Relaxed point defects in RuB (P-6m2)

Each is one defect in a periodic cell, named by the atoms that it adds and removes. Nearby atoms may have rearranged, and its site needn't be the most stable one. Unless it was free, the lattice is the bulk crystal's, which may come from another functional.

One B vacancy (B31Ru32), relaxed in r2SCAN:
63
Lattice="-1.4285 7.4226 -5.689 -7.1424 -2.4742 -5.689 -7.1424 -2.4742 5.689" pbc="T T T"
B -9.958 4.163 -9.956
Ru -8.567 4.945 -8.519
Ru -5.729 4.957 -8.533
B -8.584 1.629 -7.109
B -11.434 1.653 -7.109
B -9.973 4.123 -7.115
B -7.164 4.112 -7.115
Ru -11.43 0.001 -5.687
Ru -8.57 -0.001 -5.704
Ru -12.872 2.483 -5.689
Ru -10.001 2.475 -5.687
Ru -7.143 2.453 -5.689
Ru -4.285 2.477 -5.688
Ru -2.86 4.947 -5.688
Ru -5.72 4.952 -5.69
B -9.945 -0.809 -4.267
B -8.557 1.595 -4.267
B -5.727 1.594 -4.267
B -14.319 1.679 -4.267
B -11.439 1.656 -4.267
B -9.996 4.124 -4.267
B -7.144 4.112 -4.267
B -4.291 4.127 -4.267
Ru -9.981 -2.463 -2.845
Ru -14.284 -0.01 -2.845
Ru -11.43 0.001 -2.846
Ru -8.57 -0.001 -2.83
Ru -5.709 -0.002 -2.83
Ru -10.001 2.475 -2.846
Ru -7.143 2.453 -2.845
Ru -4.285 2.477 -2.845
Ru -2.86 4.947 -2.845
Ru -5.72 4.952 -2.843
B -7.138 -0.827 -1.478
B -14.28 -3.302 -1.366
B -11.429 -3.274 -1.418
B -12.843 -0.847 -1.419
B -9.988 -0.803 -1.425
B -4.286 -0.8 -1.426
B -8.584 1.629 -1.425
B -5.7 1.627 -1.426
B -11.434 1.653 -1.424
B -2.845 1.671 -1.42
B -9.973 4.123 -1.419
B -7.164 4.112 -1.418
Ru -12.851 -2.476 -0.015
Ru -9.99 -2.47 0.001
Ru -7.138 -2.469 0.007
Ru -8.56 -0.006 0.007
Ru -5.716 -0.006 0.007
Ru -2.839 0.011 0
Ru -7.142 2.464 0.001
Ru -8.567 4.945 -0.015
B -11.471 -3.284 1.422
B -9.997 -0.823 1.422
B -7.137 -0.828 1.422
B -4.276 -0.817 1.422
B -8.571 1.646 1.422
B -5.713 1.646 1.422
Ru -9.99 -2.47 2.844
Ru -7.138 -2.469 2.838
Ru -8.56 -0.006 2.838
Ru -5.716 -0.006 2.838
